Relaxed structures from a DFT study of the reaction SiH2* → SiH* + H* (decomposition of an adsorbed fragment; the group's H moves to a surface Ge atom that is bonded to its site) bridging neighbouring atoms of two dimers in one row (Ge and Ge) on otherwise clean Ge(001)-2×1, strained by −1.5% in its plane

They can include metastable forms and reference structures, such as a clean host or a free molecule. Learned potentials proposed many of the starting structures, and made any amorphous part.

A slab (Ge112H34Si), relaxed in r2SCAN+rVV10 with the first 64 atoms held:
147
Lattice="15.761 0 0 0 15.761 0 0 0 25" pbc="T T F"
H 1.97 0.81 6
H 5.91 0.81 6
H 9.851 0.81 6
H 13.791 0.81 6
H 1.97 3.13 6
H 5.91 3.13 6
H 9.851 3.13 6
H 13.791 3.13 6
H 1.97 4.751 6
H 5.91 4.751 6
H 9.851 4.751 6
H 13.791 4.751 6
H 1.97 7.07 6
H 5.91 7.07 6
H 9.851 7.07 6
H 13.791 7.07 6
H 1.97 8.691 6
H 5.91 8.691 6
H 9.851 8.691 6
H 13.791 8.691 6
H 1.97 11.01 6
H 5.91 11.01 6
H 9.851 11.01 6
H 13.791 11.01 6
H 1.97 12.631 6
H 5.91 12.631 6
H 9.851 12.631 6
H 13.791 12.631 6
H 1.97 14.951 6
H 5.91 14.951 6
H 9.851 14.951 6
H 13.791 14.951 6
Ge 1.97 1.97 7.013
Ge 5.91 1.97 7.013
Ge 9.851 1.97 7.013
Ge 13.791 1.97 7.013
Ge 1.97 5.91 7.013
Ge 5.91 5.91 7.013
Ge 9.851 5.91 7.013
Ge 13.791 5.91 7.013
Ge 1.97 9.851 7.013
Ge 5.91 9.851 7.013
Ge 9.851 9.851 7.013
Ge 13.791 9.851 7.013
Ge 1.97 13.791 7.013
Ge 5.91 13.791 7.013
Ge 9.851 13.791 7.013
Ge 13.791 13.791 7.013
Ge 0 1.97 8.442
Ge 3.94 1.97 8.442
Ge 7.88 1.97 8.442
Ge 11.821 1.97 8.442
Ge 0 5.91 8.442
Ge 3.94 5.91 8.442
Ge 7.88 5.91 8.442
Ge 11.821 5.91 8.442
Ge 0 9.851 8.442
Ge 3.94 9.851 8.442
Ge 7.88 9.851 8.442
Ge 11.821 9.851 8.442
Ge 0 13.791 8.442
Ge 3.94 13.791 8.442
Ge 7.88 13.791 8.442
Ge 11.821 13.791 8.442
Ge 11.867 7.862 9.843
Ge 11.905 11.835 9.849
Ge 15.688 -0.001 9.873
Ge 3.996 3.941 9.873
Ge 7.861 3.947 9.874
Ge 11.86 3.948 9.885
Ge 15.736 3.94 9.866
Ge 3.949 7.874 9.856
Ge 7.827 7.878 9.861
Ge 15.71 7.878 9.867
Ge 3.996 11.83 9.858
Ge 7.872 11.825 9.864
Ge 15.757 11.823 9.863
Ge 3.959 15.755 9.878
Ge 7.822 15.758 9.883
Ge 11.806 15.755 9.886
Ge 1.935 -0.001 11.208
Ge 1.987 3.938 11.208
Ge 1.949 7.883 11.212
Ge 9.86 7.853 11.157
Ge 2.003 11.824 11.21
Ge 9.908 11.888 11.169
Ge 9.854 3.96 11.252
Ge 9.801 15.726 11.268
Ge 5.938 3.932 11.394
Ge 13.808 3.932 11.388
Ge 5.877 7.871 11.358
Ge 13.772 7.876 11.378
Ge 13.834 11.832 11.372
Ge 5.927 11.851 11.36
Ge 5.888 15.737 11.41
Ge 13.743 15.751 11.389
Ge 9.967 9.86 12.435
Ge 1.958 1.97 12.616
Ge 9.838 1.975 12.634
Ge 1.95 5.908 12.613
Ge 1.994 9.853 12.618
Ge 1.954 13.792 12.621
Ge 9.789 5.962 12.675
Ge 9.78 13.758 12.714
Ge 5.881 9.86 12.774
Ge 13.817 9.855 12.827
Ge 5.898 1.959 12.868
Ge 13.773 1.962 12.863
Ge 5.873 5.918 12.859
Ge 13.781 5.906 12.858
Ge 5.937 13.77 12.915
Ge 13.754 13.783 12.87
Ge 8.051 9.893 13.838
Ge 11.759 10.048 14.141
Ge 0.064 1.832 14.217
Ge 7.941 1.787 14.233
Ge 3.845 2.098 14.219
Ge 11.723 2.067 14.231
Ge 3.833 5.774 14.217
Ge 11.727 5.754 14.232
Ge 0.066 6.045 14.222
Ge 0.091 9.725 14.2
Ge 3.891 9.992 14.225
Ge 3.853 13.651 14.215
Ge 0.054 13.924 14.216
Ge 7.877 5.99 14.304
Ge 11.717 13.6 14.257
Ge 7.952 13.758 14.373
Ge 0.963 3.936 15.023
Ge 2.963 7.891 15.014
Ge 10.98 7.927 14.985
Ge 0.978 11.828 15.019
Ge 10.819 15.711 15.029
Ge 2.945 15.751 15.02
Ge 8.856 3.88 15.077
Ge 8.545 8.109 15.448
Ge 8.692 11.602 15.465
Ge 3.345 3.936 15.861
Ge 11.244 3.914 15.873
Ge 0.581 7.893 15.85
Ge 11.231 11.75 15.894
Ge 3.359 11.825 15.865
Ge 8.461 15.716 15.883
Ge 0.566 15.757 15.857
H 6.326 9.8 16.905
Si 7.815 9.889 16.977
H 8.214 9.795 18.411

A slab (Ge112H36Si), relaxed in r2SCAN+rVV10 with the first 64 atoms held:
149
Lattice="15.761 0 0 0 15.761 0 0 0 25" pbc="T T F"
H 1.97 0.81 6
H 5.91 0.81 6
H 9.851 0.81 6
H 13.791 0.81 6
H 1.97 3.13 6
H 5.91 3.13 6
H 9.851 3.13 6
H 13.791 3.13 6
H 1.97 4.751 6
H 5.91 4.751 6
H 9.851 4.751 6
H 13.791 4.751 6
H 1.97 7.07 6
H 5.91 7.07 6
H 9.851 7.07 6
H 13.791 7.07 6
H 1.97 8.691 6
H 5.91 8.691 6
H 9.851 8.691 6
H 13.791 8.691 6
H 1.97 11.01 6
H 5.91 11.01 6
H 9.851 11.01 6
H 13.791 11.01 6
H 1.97 12.631 6
H 5.91 12.631 6
H 9.851 12.631 6
H 13.791 12.631 6
H 1.97 14.951 6
H 5.91 14.951 6
H 9.851 14.951 6
H 13.791 14.951 6
Ge 1.97 1.97 7.013
Ge 5.91 1.97 7.013
Ge 9.851 1.97 7.013
Ge 13.791 1.97 7.013
Ge 1.97 5.91 7.013
Ge 5.91 5.91 7.013
Ge 9.851 5.91 7.013
Ge 13.791 5.91 7.013
Ge 1.97 9.851 7.013
Ge 5.91 9.851 7.013
Ge 9.851 9.851 7.013
Ge 13.791 9.851 7.013
Ge 1.97 13.791 7.013
Ge 5.91 13.791 7.013
Ge 9.851 13.791 7.013
Ge 13.791 13.791 7.013
Ge 0 1.97 8.442
Ge 3.94 1.97 8.442
Ge 7.88 1.97 8.442
Ge 11.821 1.97 8.442
Ge 0 5.91 8.442
Ge 3.94 5.91 8.442
Ge 7.88 5.91 8.442
Ge 11.821 5.91 8.442
Ge 0 9.851 8.442
Ge 3.94 9.851 8.442
Ge 7.88 9.851 8.442
Ge 11.821 9.851 8.442
Ge 0 13.791 8.442
Ge 3.94 13.791 8.442
Ge 7.88 13.791 8.442
Ge 11.821 13.791 8.442
Ge 11.861 7.863 9.847
Ge 11.897 11.836 9.846
Ge 15.695 0 9.87
Ge 3.997 3.943 9.876
Ge 7.861 3.941 9.87
Ge 11.852 3.947 9.888
Ge 15.729 3.942 9.873
Ge 3.949 7.873 9.858
Ge 7.833 7.877 9.859
Ge 15.709 7.877 9.867
Ge 3.995 11.829 9.859
Ge 7.866 11.826 9.858
Ge 15.756 11.823 9.865
Ge 3.963 15.757 9.878
Ge 7.823 15.759 9.879
Ge 11.813 15.755 9.88
Ge 1.941 0.004 11.208
Ge 1.985 3.943 11.208
Ge 9.854 7.835 11.166
Ge 1.949 7.881 11.213
Ge 2.002 11.823 11.213
Ge 9.896 11.865 11.162
Ge 9.842 3.964 11.254
Ge 9.808 15.734 11.256
Ge 13.75 0.004 11.384
Ge 5.943 3.942 11.397
Ge 13.797 3.951 11.399
Ge 5.881 7.867 11.353
Ge 13.775 7.865 11.379
Ge 5.929 11.846 11.361
Ge 13.824 11.823 11.369
Ge 5.893 15.749 11.41
Ge 9.98 9.851 12.427
Ge 1.96 1.974 12.615
Ge 9.841 1.969 12.63
Ge 1.953 5.91 12.619
Ge 2 9.852 12.621
Ge 1.957 13.796 12.619
Ge 9.819 5.936 12.675
Ge 9.778 13.757 12.673
Ge 13.836 9.85 12.824
Ge 5.895 9.851 12.772
Ge 13.788 13.787 12.85
Ge 5.905 1.97 12.872
Ge 13.777 1.97 12.865
Ge 5.898 5.926 12.87
Ge 13.752 5.915 12.89
Ge 5.929 13.777 12.903
Ge 8.07 9.866 13.832
Ge 11.751 9.842 14.089
Ge 0.068 1.84 14.218
Ge 7.955 1.834 14.237
Ge 3.849 2.104 14.219
Ge 11.729 2.112 14.235
Ge 3.846 5.774 14.216
Ge 11.677 5.833 14.246
Ge 0.061 6.051 14.222
Ge 0.101 9.719 14.211
Ge 3.901 9.986 14.222
Ge 3.854 13.655 14.216
Ge 11.725 13.741 14.198
Ge 0.068 13.924 14.226
Ge 7.91 6.028 14.316
Ge 7.956 13.816 14.343
Ge 0.968 3.946 15.022
Ge 2.971 7.887 15.018
Ge 0.988 11.823 15.023
Ge 2.946 15.757 15.019
Ge 10.782 0.033 15.066
Ge 8.896 3.924 15.087
Ge 11.112 7.911 15.408
Ge 11.041 11.743 15.428
Ge 8.63 8.138 15.464
Ge 8.549 11.628 15.452
Ge 0.567 0.005 15.861
Ge 3.348 3.94 15.862
Ge 11.275 3.961 15.871
Ge 0.591 7.887 15.858
Ge 3.371 11.822 15.861
Ge 8.421 15.748 15.897
H 11.667 8.008 16.841
H 11.643 11.718 16.843
H 6.33 9.84 16.943
Si 7.821 9.868 16.992
H 8.239 9.871 18.423

A slab (Ge112H34Si), relaxed in r2SCAN+rVV10 with the first 64 atoms held:
147
Lattice="15.761 0 0 0 15.761 0 0 0 25" pbc="T T F"
H 1.97 0.81 6
H 5.91 0.81 6
H 9.851 0.81 6
H 13.791 0.81 6
H 1.97 3.13 6
H 5.91 3.13 6
H 9.851 3.13 6
H 13.791 3.13 6
H 1.97 4.751 6
H 5.91 4.751 6
H 9.851 4.751 6
H 13.791 4.751 6
H 1.97 7.07 6
H 5.91 7.07 6
H 9.851 7.07 6
H 13.791 7.07 6
H 1.97 8.691 6
H 5.91 8.691 6
H 9.851 8.691 6
H 13.791 8.691 6
H 1.97 11.01 6
H 5.91 11.01 6
H 9.851 11.01 6
H 13.791 11.01 6
H 1.97 12.631 6
H 5.91 12.631 6
H 9.851 12.631 6
H 13.791 12.631 6
H 1.97 14.951 6
H 5.91 14.951 6
H 9.851 14.951 6
H 13.791 14.951 6
Ge 1.97 1.97 7.013
Ge 5.91 1.97 7.013
Ge 9.851 1.97 7.013
Ge 13.791 1.97 7.013
Ge 1.97 5.91 7.013
Ge 5.91 5.91 7.013
Ge 9.851 5.91 7.013
Ge 13.791 5.91 7.013
Ge 1.97 9.851 7.013
Ge 5.91 9.851 7.013
Ge 9.851 9.851 7.013
Ge 13.791 9.851 7.013
Ge 1.97 13.791 7.013
Ge 5.91 13.791 7.013
Ge 9.851 13.791 7.013
Ge 13.791 13.791 7.013
Ge 0 1.97 8.442
Ge 3.94 1.97 8.442
Ge 7.88 1.97 8.442
Ge 11.821 1.97 8.442
Ge 0 5.91 8.442
Ge 3.94 5.91 8.442
Ge 7.88 5.91 8.442
Ge 11.821 5.91 8.442
Ge 0 9.851 8.442
Ge 3.94 9.851 8.442
Ge 7.88 9.851 8.442
Ge 11.821 9.851 8.442
Ge 0 13.791 8.442
Ge 3.94 13.791 8.442
Ge 7.88 13.791 8.442
Ge 11.821 13.791 8.442
Ge 11.86 7.863 9.849
Ge 11.897 11.836 9.848
Ge 15.697 0 9.869
Ge 3.997 3.943 9.875
Ge 7.862 3.942 9.871
Ge 11.851 3.948 9.89
Ge 15.731 3.942 9.871
Ge 3.948 7.872 9.856
Ge 7.834 7.879 9.864
Ge 15.709 7.877 9.866
Ge 3.994 11.83 9.858
Ge 7.866 11.825 9.86
Ge 15.756 11.822 9.864
Ge 3.962 15.757 9.876
Ge 7.824 15.758 9.879
Ge 11.814 15.754 9.88
Ge 1.941 0.001 11.208
Ge 1.986 3.94 11.208
Ge 9.858 7.833 11.177
Ge 1.948 7.88 11.212
Ge 2.002 11.821 11.212
Ge 9.898 11.868 11.17
Ge 9.844 3.964 11.258
Ge 9.81 15.732 11.255
Ge 13.752 0.005 11.38
Ge 5.942 3.941 11.396
Ge 13.801 3.946 11.395
Ge 5.877 7.864 11.353
Ge 13.774 7.864 11.379
Ge 5.925 11.848 11.36
Ge 13.826 11.825 11.369
Ge 5.891 15.75 11.408
Ge 9.967 9.854 12.442
Ge 1.963 1.97 12.616
Ge 9.837 1.966 12.628
Ge 1.954 5.908 12.617
Ge 1.999 9.85 12.62
Ge 1.959 13.793 12.617
Ge 9.808 5.942 12.695
Ge 9.767 13.753 12.685
Ge 5.881 9.851 12.766
Ge 13.836 9.851 12.823
Ge 13.795 13.789 12.846
Ge 5.906 1.971 12.871
Ge 13.78 1.969 12.863
Ge 5.896 5.923 12.871
Ge 13.758 5.91 12.883
Ge 5.925 13.779 12.902
Ge 8.046 9.868 13.834
Ge 11.766 9.838 14.11
Ge 0.071 1.84 14.217
Ge 7.955 1.832 14.234
Ge 3.851 2.107 14.221
Ge 11.729 2.104 14.226
Ge 3.844 5.778 14.214
Ge 11.694 5.814 14.245
Ge 0.062 6.051 14.22
Ge 0.1 9.72 14.208
Ge 3.897 9.989 14.224
Ge 3.851 13.659 14.214
Ge 11.736 13.736 14.197
Ge 0.07 13.928 14.224
Ge 7.895 6.031 14.335
Ge 7.941 13.822 14.351
Ge 2.951 0.001 15.023
Ge 0.97 3.947 15.02
Ge 2.969 7.89 15.018
Ge 0.986 11.824 15.019
Ge 10.787 0.027 15.055
Ge 8.892 3.925 15.086
Ge 11.125 7.893 15.423
Ge 11.044 11.749 15.448
Ge 8.626 8.143 15.467
Ge 8.527 11.632 15.451
Ge 0.571 0.007 15.862
Ge 3.35 3.944 15.861
Ge 11.272 3.947 15.862
Ge 0.586 7.889 15.857
Ge 3.367 11.827 15.86
Ge 8.426 15.754 15.901
H 6.309 9.83 16.929
Si 7.8 9.869 16.991
H 8.21 9.878 18.424

A slab (Ge112H36Si), relaxed in r2SCAN+rVV10 with the first 64 atoms held:
149
Lattice="15.761 0 0 0 15.761 0 0 0 25" pbc="T T F"
H 1.97 0.81 6
H 5.91 0.81 6
H 9.851 0.81 6
H 13.791 0.81 6
H 1.97 3.13 6
H 5.91 3.13 6
H 9.851 3.13 6
H 13.791 3.13 6
H 1.97 4.751 6
H 5.91 4.751 6
H 9.851 4.751 6
H 13.791 4.751 6
H 1.97 7.07 6
H 5.91 7.07 6
H 9.851 7.07 6
H 13.791 7.07 6
H 1.97 8.691 6
H 5.91 8.691 6
H 9.851 8.691 6
H 13.791 8.691 6
H 1.97 11.01 6
H 5.91 11.01 6
H 9.851 11.01 6
H 13.791 11.01 6
H 1.97 12.631 6
H 5.91 12.631 6
H 9.851 12.631 6
H 13.791 12.631 6
H 1.97 14.951 6
H 5.91 14.951 6
H 9.851 14.951 6
H 13.791 14.951 6
Ge 1.97 1.97 7.013
Ge 5.91 1.97 7.013
Ge 9.851 1.97 7.013
Ge 13.791 1.97 7.013
Ge 1.97 5.91 7.013
Ge 5.91 5.91 7.013
Ge 9.851 5.91 7.013
Ge 13.791 5.91 7.013
Ge 1.97 9.851 7.013
Ge 5.91 9.851 7.013
Ge 9.851 9.851 7.013
Ge 13.791 9.851 7.013
Ge 1.97 13.791 7.013
Ge 5.91 13.791 7.013
Ge 9.851 13.791 7.013
Ge 13.791 13.791 7.013
Ge 0 1.97 8.442
Ge 3.94 1.97 8.442
Ge 7.88 1.97 8.442
Ge 11.821 1.97 8.442
Ge 0 5.91 8.442
Ge 3.94 5.91 8.442
Ge 7.88 5.91 8.442
Ge 11.821 5.91 8.442
Ge 0 9.851 8.442
Ge 3.94 9.851 8.442
Ge 7.88 9.851 8.442
Ge 11.821 9.851 8.442
Ge 0 13.791 8.442
Ge 3.94 13.791 8.442
Ge 7.88 13.791 8.442
Ge 11.821 13.791 8.442
Ge 11.86 7.863 9.847
Ge 11.896 11.835 9.847
Ge 7.824 -0.001 9.879
Ge 15.695 0 9.871
Ge 3.998 3.943 9.876
Ge 7.863 3.94 9.87
Ge 11.852 3.947 9.889
Ge 15.728 3.942 9.873
Ge 3.95 7.873 9.858
Ge 7.833 7.877 9.859
Ge 15.709 7.877 9.867
Ge 3.995 11.829 9.859
Ge 7.865 11.826 9.856
Ge 15.755 11.823 9.865
Ge 3.963 15.757 9.877
Ge 11.814 15.755 9.879
Ge 1.941 0.001 11.208
Ge 1.985 3.939 11.207
Ge 9.853 7.833 11.167
Ge 1.948 7.879 11.212
Ge 2.002 11.822 11.212
Ge 9.894 11.86 11.162
Ge 9.845 3.961 11.256
Ge 9.809 15.732 11.255
Ge 13.75 0.004 11.384
Ge 5.945 3.943 11.396
Ge 13.798 3.951 11.4
Ge 5.882 7.868 11.353
Ge 13.774 7.865 11.379
Ge 5.929 11.847 11.36
Ge 13.824 11.823 11.37
Ge 5.894 15.75 11.409
Ge 9.979 9.848 12.43
Ge 1.963 1.971 12.615
Ge 9.838 1.965 12.634
Ge 1.953 5.907 12.617
Ge 2.003 9.85 12.62
Ge 1.958 13.793 12.617
Ge 9.82 5.933 12.677
Ge 9.776 13.754 12.669
Ge 13.836 9.85 12.826
Ge 5.898 9.853 12.771
Ge 5.906 1.972 12.872
Ge 13.778 1.971 12.867
Ge 5.9 5.927 12.869
Ge 13.751 5.916 12.891
Ge 5.93 13.778 12.901
Ge 13.789 13.787 12.85
Ge 8.07 9.868 13.836
Ge 11.75 9.844 14.093
Ge 0.072 1.842 14.218
Ge 7.955 1.836 14.239
Ge 3.852 2.109 14.22
Ge 11.731 2.118 14.239
Ge 3.847 5.779 14.211
Ge 11.678 5.837 14.247
Ge 0.062 6.053 14.222
Ge 0.104 9.721 14.209
Ge 3.905 9.991 14.221
Ge 3.854 13.662 14.212
Ge 11.721 13.747 14.192
Ge 0.069 13.927 14.225
Ge 7.911 6.029 14.317
Ge 7.956 13.819 14.342
Ge 2.951 0.002 15.022
Ge 0.971 3.949 15.022
Ge 2.976 7.893 15.014
Ge 0.991 11.826 15.02
Ge 10.78 0.04 15.067
Ge 8.894 3.927 15.094
Ge 11.109 7.912 15.412
Ge 11.043 11.75 15.424
Ge 8.627 8.139 15.466
Ge 8.552 11.632 15.452
Ge 0.572 0.007 15.862
Ge 3.353 3.947 15.861
Ge 11.274 3.967 15.873
Ge 0.597 7.891 15.856
Ge 3.374 11.829 15.857
Ge 8.417 15.75 15.899
H 11.652 8.005 16.849
H 11.639 11.72 16.842
H 6.37 9.85 17.02
Si 7.86 9.872 17.01
H 8.343 9.871 18.421

A slab (Ge112H34Si), relaxed in r2SCAN+rVV10 with the first 64 atoms held:
147
Lattice="15.761 0 0 0 15.761 0 0 0 25" pbc="T T F"
H 1.97 0.81 6
H 5.91 0.81 6
H 9.851 0.81 6
H 13.791 0.81 6
H 1.97 3.13 6
H 5.91 3.13 6
H 9.851 3.13 6
H 13.791 3.13 6
H 1.97 4.751 6
H 5.91 4.751 6
H 9.851 4.751 6
H 13.791 4.751 6
H 1.97 7.07 6
H 5.91 7.07 6
H 9.851 7.07 6
H 13.791 7.07 6
H 1.97 8.691 6
H 5.91 8.691 6
H 9.851 8.691 6
H 13.791 8.691 6
H 1.97 11.01 6
H 5.91 11.01 6
H 9.851 11.01 6
H 13.791 11.01 6
H 1.97 12.631 6
H 5.91 12.631 6
H 9.851 12.631 6
H 13.791 12.631 6
H 1.97 14.951 6
H 5.91 14.951 6
H 9.851 14.951 6
H 13.791 14.951 6
Ge 1.97 1.97 7.013
Ge 5.91 1.97 7.013
Ge 9.851 1.97 7.013
Ge 13.791 1.97 7.013
Ge 1.97 5.91 7.013
Ge 5.91 5.91 7.013
Ge 9.851 5.91 7.013
Ge 13.791 5.91 7.013
Ge 1.97 9.851 7.013
Ge 5.91 9.851 7.013
Ge 9.851 9.851 7.013
Ge 13.791 9.851 7.013
Ge 1.97 13.791 7.013
Ge 5.91 13.791 7.013
Ge 9.851 13.791 7.013
Ge 13.791 13.791 7.013
Ge 0 1.97 8.442
Ge 3.94 1.97 8.442
Ge 7.88 1.97 8.442
Ge 11.821 1.97 8.442
Ge 0 5.91 8.442
Ge 3.94 5.91 8.442
Ge 7.88 5.91 8.442
Ge 11.821 5.91 8.442
Ge 0 9.851 8.442
Ge 3.94 9.851 8.442
Ge 7.88 9.851 8.442
Ge 11.821 9.851 8.442
Ge 0 13.791 8.442
Ge 3.94 13.791 8.442
Ge 7.88 13.791 8.442
Ge 11.821 13.791 8.442
Ge 11.859 7.864 9.849
Ge 11.897 11.836 9.848
Ge 15.698 0.001 9.868
Ge 3.997 3.943 9.876
Ge 7.861 3.94 9.87
Ge 11.853 3.947 9.887
Ge 15.731 3.942 9.871
Ge 3.946 7.872 9.855
Ge 7.835 7.879 9.862
Ge 15.708 7.878 9.867
Ge 3.993 11.829 9.858
Ge 7.866 11.826 9.86
Ge 15.755 11.822 9.865
Ge 3.963 15.757 9.876
Ge 7.826 15.758 9.88
Ge 11.813 15.754 9.881
Ge 1.942 0 11.208
Ge 1.986 3.939 11.208
Ge 9.857 7.836 11.176
Ge 1.947 7.879 11.213
Ge 2.001 11.819 11.213
Ge 9.897 11.862 11.167
Ge 9.844 3.96 11.251
Ge 5.877 7.863 11.348
Ge 9.81 15.728 11.263
Ge 13.753 0.009 11.379
Ge 5.943 3.941 11.396
Ge 13.801 3.951 11.396
Ge 13.772 7.866 11.38
Ge 5.926 11.847 11.359
Ge 13.824 11.824 11.371
Ge 5.893 15.751 11.407
Ge 9.976 9.857 12.445
Ge 1.964 1.969 12.615
Ge 9.841 1.968 12.632
Ge 1.954 5.907 12.618
Ge 2.001 9.848 12.622
Ge 1.96 13.791 12.617
Ge 9.822 5.93 12.675
Ge 9.768 13.743 12.687
Ge 5.885 9.848 12.762
Ge 13.831 9.85 12.829
Ge 13.798 13.793 12.842
Ge 5.907 1.971 12.872
Ge 13.781 1.974 12.864
Ge 5.898 5.925 12.868
Ge 13.754 5.914 12.887
Ge 5.925 13.779 12.9
Ge 8.051 9.862 13.83
Ge 11.757 9.862 14.125
Ge 0.073 1.843 14.216
Ge 7.956 1.833 14.237
Ge 3.852 2.109 14.221
Ge 11.735 2.121 14.235
Ge 3.846 5.781 14.214
Ge 11.682 5.831 14.242
Ge 0.061 6.055 14.221
Ge 0.1 9.721 14.209
Ge 3.903 9.989 14.224
Ge 3.853 13.66 14.214
Ge 11.741 13.742 14.196
Ge 0.071 13.929 14.223
Ge 7.91 6.023 14.312
Ge 7.94 13.822 14.352
Ge 2.951 0.002 15.022
Ge 10.792 0.038 15.046
Ge 0.971 3.951 15.019
Ge 2.972 7.893 15.02
Ge 0.988 11.826 15.02
Ge 8.898 3.923 15.09
Ge 11.115 7.905 15.409
Ge 8.615 8.137 15.455
Ge 8.494 11.622 15.454
Ge 11.039 11.768 15.475
Ge 0.572 0.008 15.86
Ge 3.351 3.946 15.861
Ge 11.278 3.966 15.874
Ge 0.59 7.89 15.859
Ge 3.372 11.827 15.86
Ge 8.433 15.754 15.9
H 11.644 7.979 16.852
Si 7.873 9.856 17.011
H 8.468 9.868 18.39

A slab (Ge112H34Si), relaxed in r2SCAN+rVV10 with the first 64 atoms held:
147
Lattice="15.761 0 0 0 15.761 0 0 0 25" pbc="T T F"
H 1.97 0.81 6
H 5.91 0.81 6
H 9.851 0.81 6
H 13.791 0.81 6
H 1.97 3.13 6
H 5.91 3.13 6
H 9.851 3.13 6
H 13.791 3.13 6
H 1.97 4.751 6
H 5.91 4.751 6
H 9.851 4.751 6
H 13.791 4.751 6
H 1.97 7.07 6
H 5.91 7.07 6
H 9.851 7.07 6
H 13.791 7.07 6
H 1.97 8.691 6
H 5.91 8.691 6
H 9.851 8.691 6
H 13.791 8.691 6
H 1.97 11.01 6
H 5.91 11.01 6
H 9.851 11.01 6
H 13.791 11.01 6
H 1.97 12.631 6
H 5.91 12.631 6
H 9.851 12.631 6
H 13.791 12.631 6
H 1.97 14.951 6
H 5.91 14.951 6
H 9.851 14.951 6
H 13.791 14.951 6
Ge 1.97 1.97 7.013
Ge 5.91 1.97 7.013
Ge 9.851 1.97 7.013
Ge 13.791 1.97 7.013
Ge 1.97 5.91 7.013
Ge 5.91 5.91 7.013
Ge 9.851 5.91 7.013
Ge 13.791 5.91 7.013
Ge 1.97 9.851 7.013
Ge 5.91 9.851 7.013
Ge 9.851 9.851 7.013
Ge 13.791 9.851 7.013
Ge 1.97 13.791 7.013
Ge 5.91 13.791 7.013
Ge 9.851 13.791 7.013
Ge 13.791 13.791 7.013
Ge 0 1.97 8.442
Ge 3.94 1.97 8.442
Ge 7.88 1.97 8.442
Ge 11.821 1.97 8.442
Ge 0 5.91 8.442
Ge 3.94 5.91 8.442
Ge 7.88 5.91 8.442
Ge 11.821 5.91 8.442
Ge 0 9.851 8.442
Ge 3.94 9.851 8.442
Ge 7.88 9.851 8.442
Ge 11.821 9.851 8.442
Ge 0 13.791 8.442
Ge 3.94 13.791 8.442
Ge 7.88 13.791 8.442
Ge 11.821 13.791 8.442
Ge 15.697 0 9.869
Ge 3.995 3.941 9.872
Ge 7.863 3.941 9.864
Ge 11.865 3.945 9.879
Ge 15.735 3.941 9.867
Ge 3.942 7.874 9.854
Ge 7.843 7.882 9.866
Ge 11.852 7.872 9.858
Ge 15.703 7.879 9.868
Ge 3.988 11.828 9.857
Ge 7.871 11.823 9.861
Ge 11.888 11.827 9.863
Ge 15.747 11.822 9.863
Ge 3.961 15.758 9.875
Ge 7.829 15.759 9.878
Ge 11.823 15.757 9.876
Ge 1.942 0.001 11.209
Ge 1.987 3.94 11.208
Ge 9.853 3.952 11.229
Ge 1.944 7.88 11.213
Ge 9.851 7.866 11.206
Ge 1.995 11.824 11.207
Ge 9.882 11.851 11.199
Ge 9.819 15.741 11.247
Ge 5.879 7.867 11.34
Ge 13.756 0 11.383
Ge 5.942 3.931 11.384
Ge 13.81 3.944 11.39
Ge 13.77 7.875 11.387
Ge 5.927 11.847 11.351
Ge 13.827 11.825 11.381
Ge 5.892 15.751 11.4
Ge 10.046 9.865 12.54
Ge 1.965 1.972 12.615
Ge 9.853 1.974 12.623
Ge 1.957 5.908 12.617
Ge 9.854 5.92 12.643
Ge 1.998 9.855 12.614
Ge 1.961 13.792 12.618
Ge 9.814 13.773 12.672
Ge 5.876 5.919 12.842
Ge 5.857 9.851 12.761
Ge 13.818 9.854 12.848
Ge 5.911 1.967 12.868
Ge 13.781 1.97 12.86
Ge 13.767 5.906 12.87
Ge 5.921 13.777 12.886
Ge 13.773 13.793 12.855
Ge 8.023 9.837 13.868
Ge 0.072 1.839 14.215
Ge 7.964 1.811 14.224
Ge 3.856 2.103 14.217
Ge 11.735 2.096 14.232
Ge 3.846 5.773 14.218
Ge 11.707 5.811 14.224
Ge 7.917 5.944 14.23
Ge 0.065 6.046 14.218
Ge 0.102 9.723 14.203
Ge 3.886 9.988 14.228
Ge 11.794 9.986 14.224
Ge 11.739 13.629 14.23
Ge 3.856 13.656 14.214
Ge 0.064 13.927 14.215
Ge 7.957 13.851 14.294
Ge 0.977 3.943 15.017
Ge 2.965 7.884 15.015
Ge 0.985 11.829 15.018
Ge 10.836 15.738 15.018
Ge 2.954 15.758 15.018
Ge 8.914 3.884 15.083
Ge 8.818 11.751 15.331
Ge 11.228 7.912 15.371
Ge 8.735 7.961 15.396
Ge 0.576 0.002 15.855
Ge 3.356 3.936 15.862
Ge 11.291 3.954 15.868
Ge 0.587 7.889 15.852
Ge 3.37 11.828 15.864
Ge 11.314 11.787 15.885
Ge 8.468 15.741 15.875
H 6.251 9.803 16.305
Si 7.751 9.883 16.424
H 11.646 7.915 16.853
